Relaxed point defects in Zr4InN2 (Cmcm)

Each is one defect in a periodic cell, named by the atoms that it adds and removes. Nearby atoms may have rearranged, and its site needn't be the most stable one. Unless it was free, the lattice is the bulk crystal's, which may come from another functional.

One interstitial Be atom (BeIn10N20Zr40), relaxed in r2SCAN with the lattice free:
71
Lattice="8.5911 -5.686 -0.0422 17.1823 0 0 0 0.0873 11.9621" pbc="T T T"
Zr 12.043 -5.665 -0.033
Zr 18.907 -5.668 -0.018
Zr 22.361 -5.668 -0.018
N 8.611 -1.493 0.7
N 12.043 -1.499 0.702
N 15.475 -1.493 0.7
N 5.165 -1.475 0.76
N 18.921 -1.475 0.76
Zr 6.9 -2.897 1.166
Zr 10.327 -2.917 1.153
Zr 13.759 -2.917 1.153
Zr 17.185 -2.897 1.166
Zr 20.634 -2.878 1.218
In 8.586 -4.432 2.937
In 12.043 -4.449 2.924
In 15.5 -4.432 2.937
Zr 8.603 -1.038 2.948
Zr 15.483 -1.038 2.948
In 18.905 -4.427 2.954
In 22.363 -4.427 2.954
Zr 1.722 -1.016 3.003
Zr 5.182 -1.016 3.003
Zr 12.043 -1.032 2.95
Zr 10.314 -2.96 4.725
Zr 13.772 -2.96 4.725
Zr 6.89 -2.908 4.764
Zr 17.196 -2.908 4.764
Zr 20.634 -2.938 4.786
N 12.043 -1.61 5.077
N 8.582 -1.521 5.209
N 15.504 -1.521 5.209
N 5.17 -1.511 5.252
N 18.916 -1.511 5.252
Zr 10.195 -0.02 5.826
Zr 13.891 -0.02 5.826
Zr 0.048 0.022 5.98
Zr 3.452 -0.003 5.981
Zr 6.856 0.022 5.98
N 20.634 -4.302 6.727
N 6.908 -4.172 6.679
N 10.319 -4.158 6.666
N 13.766 -4.158 6.666
N 17.178 -4.172 6.679
Zr 5.167 -2.793 7.135
Zr 18.919 -2.793 7.135
Zr 8.61 -2.74 7.143
Zr 12.043 -2.731 7.074
Zr 15.476 -2.74 7.143
Be 12.043 -0.135 7.437
Zr 10.347 -4.59 8.946
Zr 13.739 -4.59 8.946
In 3.452 -1.227 8.941
In 6.867 -1.202 8.914
In 17.219 -1.202 8.914
In 10.36 -1.139 8.935
In 13.726 -1.139 8.935
Zr 17.177 -4.584 8.987
Zr 24.091 -4.584 8.987
Zr 20.634 -4.375 9.235
Zr 8.622 -2.65 10.736
Zr 15.464 -2.65 10.736
Zr 12.043 -2.674 10.76
Zr 5.201 -2.628 10.812
Zr 18.885 -2.628 10.812
N 6.915 -4.066 11.219
N 10.327 -4.083 11.196
N 13.759 -4.083 11.196
N 17.171 -4.066 11.219
N 20.634 -4.041 11.393
Zr 8.607 -5.577 11.909
Zr 15.479 -5.577 11.909
